Relaxed structures from a DFT study of F on O's site in Ga2O3 (C2/m); at a 3-fold site of O

They can include metastable forms, forms that only their symmetry keeps from distorting, and reference structures, such as a clean host or a free molecule. Many lattices were held, and may come from another functional. Learned potentials proposed many of the starting structures, and made any amorphous part.

A supercell with the defect (1 F, 32 Ga and 47 O atoms, charge +1), relaxed in r2SCAN:
80
Lattice="-7.5171 -1.5199 5.6388 -6.1283 7.5996 -0.0022 -4.7395 -7.5996 -5.6432" pbc="T T T"
O -8.841 -3.013 -5.254
Ga -6.932 -6.076 -4.62
Ga -6.935 -3.022 -4.569
O -5.037 -6.079 -4.278
O -11.176 -1.51 -4.269
Ga -4.038 -4.562 -3.988
Ga -10.194 -3.032 -3.958
Ga -10.166 0.004 -3.987
O -7.329 -7.593 -3.469
O -7.311 -4.566 -3.454
O -7.313 -1.511 -3.425
O -9.672 -6.077 -2.219
O -9.683 -3.043 -2.204
O -3.564 -1.518 -2.183
O -9.677 -0.004 -2.22
O -9.677 3.032 -2.219
Ga -6.837 -4.567 -1.671
Ga -12.959 -3.04 -1.651
Ga -6.821 -1.521 -1.659
Ga -12.978 0.001 -1.698
Ga -6.834 1.521 -1.67
O -11.96 -4.562 -1.381
O -5.831 -3.048 -1.38
O -11.967 -1.51 -1.374
O -5.805 0.01 -1.402
O -11.965 1.51 -1.377
O -5.81 3.035 -1.406
Ga -10.05 -7.589 -1.051
Ga -10.051 -4.561 -1.05
Ga -10.042 -1.525 -1.068
Ga -10.043 1.516 -1.076
Ga -3.922 -3.073 -1.05
Ga -3.962 -0.101 -0.935
O -8.165 -4.559 -0.353
O -8.154 -1.514 -0.353
O -14.282 0.003 -0.352
O -2.068 0.02 -0.388
O -8.157 1.516 -0.358
O -8.163 4.554 -0.352
O -14.295 -3.045 -0.341
O -10.226 -6.08 0.339
O -10.223 -3.031 0.349
O -16.353 -1.514 0.344
O -10.207 0 0.319
O -4.111 1.523 0.279
O -10.223 3.028 0.349
O -4.1 -1.553 0.384
Ga -8.338 -3.038 1.044
Ga -14.481 -1.519 1.047
Ga -8.317 -0.003 1.039
Ga -14.482 1.53 1.04
Ga -8.337 3.029 1.048
Ga -8.332 6.057 1.062
O -12.548 -4.558 1.376
O -6.43 -3.047 1.393
O -12.562 -1.537 1.403
O -6.407 0 1.36
O -12.564 1.538 1.403
O -6.419 3.036 1.358
Ga -11.625 0.001 1.462
Ga -11.534 -3.049 1.675
Ga -5.442 -1.53 1.69
Ga -5.418 1.522 1.657
Ga -11.539 3.048 1.676
O -8.718 -4.556 2.205
O -8.713 -1.511 2.201
O -14.825 0.005 2.198
O -8.715 1.505 2.199
O -8.696 4.545 2.215
F -11.081 0.001 3.316
O -11.058 6.086 3.443
O -11.079 3.036 3.456
Ga -8.217 -1.524 3.969
Ga -8.215 1.521 3.967
Ga -14.352 3.04 3.969
O -7.22 -0.001 4.255
O -13.35 4.558 4.267
Ga -11.439 4.585 4.598
Ga -11.481 1.623 4.705
O -9.582 1.502 5.254

A supercell with the defect (1 F, 32 Ga and 47 O atoms, charge +1), relaxed in HSE06:
80
Lattice="-7.5171 -1.5199 5.6388 -6.1283 7.5996 -0.0022 -4.7395 -7.5996 -5.6432" pbc="T T T"
O -8.839 -3.014 -5.242
Ga -6.928 -6.076 -4.618
Ga -6.93 -3.019 -4.564
O -5.032 -6.079 -4.284
O -11.171 -1.513 -4.274
Ga -4.044 -4.562 -3.991
Ga -10.2 -3.034 -3.959
Ga -10.174 0.002 -3.991
O -7.302 -7.594 -3.466
O -7.286 -4.565 -3.452
O -7.286 -1.509 -3.422
O -9.7 -6.077 -2.221
O -9.71 -3.044 -2.204
O -3.589 -1.52 -2.183
O -9.702 -0.005 -2.225
O -9.702 3.03 -2.222
Ga -6.831 -4.567 -1.668
Ga -6.813 -1.52 -1.655
Ga -12.973 0.001 -1.695
Ga -6.824 1.522 -1.666
Ga -12.955 -3.04 -1.647
O -11.969 -4.564 -1.374
O -5.836 -3.048 -1.373
O -11.973 -1.511 -1.373
O -5.806 0.01 -1.395
O -11.97 1.51 -1.376
O -5.812 3.037 -1.399
Ga -10.055 -7.587 -1.051
Ga -3.925 -3.077 -1.052
Ga -10.045 -1.525 -1.071
Ga -10.045 1.514 -1.081
Ga -10.056 -4.561 -1.05
Ga -3.964 -0.108 -0.927
O -8.168 -4.559 -0.364
O -14.299 -3.044 -0.35
O -8.155 -1.514 -0.364
O -14.286 0.003 -0.363
O -2.072 0.021 -0.397
O -8.158 1.515 -0.37
O -8.166 4.554 -0.362
O -10.223 -6.08 0.35
O -10.206 -0.001 0.322
O -4.11 1.523 0.289
O -10.22 -3.032 0.361
O -4.097 -1.551 0.396
O -16.351 -1.514 0.355
O -10.22 3.028 0.359
Ga -8.334 -3.039 1.044
Ga -14.479 -1.517 1.049
Ga -8.315 -0.004 1.039
Ga -14.478 1.531 1.041
Ga -8.335 3.028 1.048
Ga -8.329 6.055 1.068
O -12.542 -4.556 1.373
O -6.423 -3.048 1.388
O -12.555 -1.535 1.39
O -6.403 -0.001 1.356
O -12.556 1.536 1.389
O -6.415 3.036 1.354
Ga -11.628 0 1.452
Ga -11.54 -3.046 1.675
Ga -5.45 -1.53 1.689
Ga -5.428 1.521 1.655
Ga -11.544 3.046 1.675
O -8.688 -4.556 2.207
O -8.686 -1.512 2.2
O -14.796 0.006 2.201
O -8.688 1.505 2.198
O -8.672 4.544 2.217
F -11.095 0.001 3.305
O -11.085 6.088 3.441
O -11.105 3.038 3.457
Ga -8.215 -1.522 3.97
Ga -8.214 1.521 3.969
Ga -14.345 3.042 3.973
O -7.229 0 4.261
O -13.357 4.561 4.272
Ga -11.443 4.589 4.596
Ga -11.485 1.631 4.715
O -9.587 1.501 5.245

A supercell with the defect (1 F, 32 Ga and 47 O atoms, charge +1), relaxed in PBEsol:
80
Lattice="-7.5171 -1.5199 5.6388 -6.1283 7.5996 -0.0022 -4.7395 -7.5996 -5.6432" pbc="T T T"
O -8.842 -3.011 -5.253
Ga -6.93 -6.077 -4.616
Ga -6.932 -3.022 -4.567
O -5.035 -6.078 -4.276
O -11.173 -1.511 -4.268
Ga -4.039 -4.561 -3.986
Ga -10.195 -3.033 -3.956
Ga -10.168 0.003 -3.986
O -7.335 -7.594 -3.468
O -7.317 -4.566 -3.454
O -7.319 -1.512 -3.425
O -9.667 -6.077 -2.218
O -9.678 -3.044 -2.203
O -3.558 -1.518 -2.181
O -9.671 -0.004 -2.222
O -9.67 3.032 -2.22
Ga -6.836 -4.567 -1.672
Ga -12.96 -3.039 -1.652
Ga -6.82 -1.522 -1.661
Ga -12.978 0.001 -1.698
Ga -6.832 1.521 -1.671
O -11.964 -4.563 -1.382
O -5.833 -3.049 -1.382
O -11.97 -1.51 -1.375
O -5.807 0.009 -1.404
O -11.968 1.51 -1.378
O -5.813 3.036 -1.408
Ga -10.052 -7.589 -1.052
Ga -10.054 -4.561 -1.051
Ga -3.923 -3.074 -1.052
Ga -10.043 -1.525 -1.072
Ga -10.044 1.516 -1.081
Ga -3.964 -0.103 -0.934
O -8.165 -4.559 -0.353
O -8.152 -1.514 -0.353
O -14.282 0.003 -0.351
O -2.067 0.02 -0.386
O -8.155 1.516 -0.358
O -8.162 4.554 -0.351
O -14.294 -3.044 -0.341
O -10.227 -6.08 0.339
O -10.223 -3.031 0.349
O -16.355 -1.514 0.344
O -10.206 -0.001 0.316
O -4.112 1.523 0.279
O -10.223 3.027 0.348
O -4.101 -1.555 0.385
Ga -8.335 -3.039 1.045
Ga -14.481 -1.519 1.05
Ga -8.315 -0.003 1.042
Ga -14.481 1.531 1.043
Ga -8.335 3.028 1.049
Ga -8.331 6.057 1.065
O -12.544 -4.556 1.377
O -6.426 -3.048 1.394
O -12.561 -1.537 1.405
O -6.403 -0.001 1.359
O -12.563 1.538 1.405
O -6.416 3.036 1.357
Ga -11.627 0.001 1.456
Ga -11.533 -3.047 1.678
Ga -5.444 -1.53 1.693
Ga -5.42 1.521 1.66
Ga -11.537 3.046 1.678
O -8.724 -4.555 2.204
O -8.715 -1.512 2.199
O -14.831 0.006 2.199
O -8.718 1.505 2.198
O -8.701 4.545 2.214
F -11.073 0.002 3.313
O -11.052 6.087 3.443
O -11.073 3.036 3.458
Ga -8.217 -1.524 3.967
Ga -8.216 1.522 3.966
Ga -14.352 3.041 3.968
O -7.224 -0.001 4.255
O -13.353 4.559 4.266
Ga -11.44 4.585 4.595
Ga -11.485 1.625 4.707
O -9.582 1.503 5.256

A supercell with the defect (1 F, 32 Ga and 47 O atoms, charge +1), relaxed in RPBE:
80
Lattice="-7.5171 -1.5199 5.6388 -6.1283 7.5996 -0.0022 -4.7395 -7.5996 -5.6432" pbc="T T T"
O -8.852 -3.008 -5.266
Ga -6.939 -6.077 -4.609
Ga -6.941 -3.024 -4.561
O -5.043 -6.079 -4.262
O -11.182 -1.51 -4.253
Ga -4.032 -4.562 -3.983
Ga -10.189 -3.032 -3.954
Ga -10.161 0.003 -3.983
O -7.385 -7.594 -3.464
O -7.365 -4.568 -3.449
O -7.368 -1.514 -3.419
O -9.614 -6.078 -2.223
O -9.625 -3.044 -2.211
O -3.509 -1.516 -2.188
O -9.621 -0.004 -2.227
O -9.621 3.033 -2.226
Ga -6.843 -4.568 -1.675
Ga -12.965 -3.038 -1.655
Ga -6.827 -1.523 -1.663
Ga -12.987 0.001 -1.703
Ga -6.84 1.521 -1.672
O -11.953 -4.561 -1.398
O -5.825 -3.05 -1.396
O -11.962 -1.509 -1.387
O -5.802 0.009 -1.42
O -11.961 1.509 -1.389
O -5.807 3.037 -1.423
Ga -10.041 -7.59 -1.059
Ga -10.042 -4.56 -1.06
Ga -3.915 -3.072 -1.06
Ga -10.033 -1.525 -1.08
Ga -10.035 1.517 -1.088
Ga -3.957 -0.1 -0.948
O -2.058 0.019 -0.375
O -8.153 -4.558 -0.339
O -14.283 -3.044 -0.329
O -8.142 -1.514 -0.338
O -14.269 0.003 -0.336
O -8.146 1.516 -0.343
O -8.152 4.554 -0.338
O -10.237 -6.08 0.326
O -10.234 -3.03 0.334
O -16.365 -1.513 0.331
O -10.215 -0.001 0.306
O -4.12 1.523 0.265
O -10.233 3.025 0.335
O -4.113 -1.559 0.371
Ga -8.344 -3.037 1.053
Ga -14.491 -1.52 1.059
Ga -8.325 -0.002 1.054
Ga -14.491 1.532 1.052
Ga -8.343 3.027 1.058
Ga -8.341 6.058 1.07
O -12.551 -4.557 1.387
O -6.435 -3.048 1.409
O -12.57 -1.539 1.425
O -6.41 0.001 1.373
O -12.572 1.54 1.425
O -6.422 3.034 1.37
Ga -11.63 0.001 1.452
Ga -11.525 -3.049 1.68
Ga -5.438 -1.529 1.697
Ga -5.409 1.522 1.663
Ga -11.529 3.048 1.68
O -8.775 -4.553 2.21
O -8.768 -1.51 2.208
O -14.881 0.006 2.206
O -8.77 1.505 2.208
O -8.75 4.544 2.22
F -11.029 0.002 3.31
O -11 6.087 3.437
O -11.022 3.034 3.45
Ga -8.221 -1.525 3.965
Ga -8.22 1.523 3.965
Ga -14.36 3.042 3.964
O -7.215 -0.001 4.239
O -13.344 4.558 4.253
Ga -11.43 4.583 4.587
Ga -11.477 1.622 4.692
O -9.572 1.504 5.268
